Relaxed crystal structures

BaAuO2 (C2/m), relaxed in r2SCAN:
{"group": "C2/m", "cell": {"a": 7.334, "b": 10.18, "c": 3.869, "beta": 90.19}, "sites": [["Ba", "4e", 0.25, 0.25, 0], ["Au", "2c", 0, 0, 0.5], ["Au", "2d", 0, 0.5, 0.5], ["O", "4h", 0, 0.1982, 0.5], ["O", "4i", 0.252, 0, 0.7263]]}

Ba3Ta5O15 (P4/mbm), relaxed in r2SCAN:
{"group": "P4/mbm", "cell": {"a": 12.637, "c": 3.982}, "sites": [["Ba", "2a", 0, 0, 0], ["Ba", "4g", 0.1693, 0.6693, 0], ["Ta", "2c", 0, 0.5, 0.5], ["Ta", "8j", 0.0766, 0.2131, 0.5], ["O", "2d", 0, 0.5, 0], ["O", "4h", 0.2813, 0.7813, 0.5], ["O", "8i", 0.0779, 0.2084, 0], ["O", "8j", 0.0067, 0.6563, 0.5], ["O", "8j", 0.0683, 0.8595, 0.5]]}

BaPt2O6 (P-31m), relaxed in r2SCAN:
{"group": "P-31m", "cell": {"a": 5.273, "c": 5.731}, "sites": [["Ba", "1a", 0, 0, 0], ["Pt", "2d", "1/3", "2/3", 0.5], ["O", "6k", 0.3779, 0, 0.3107]]}
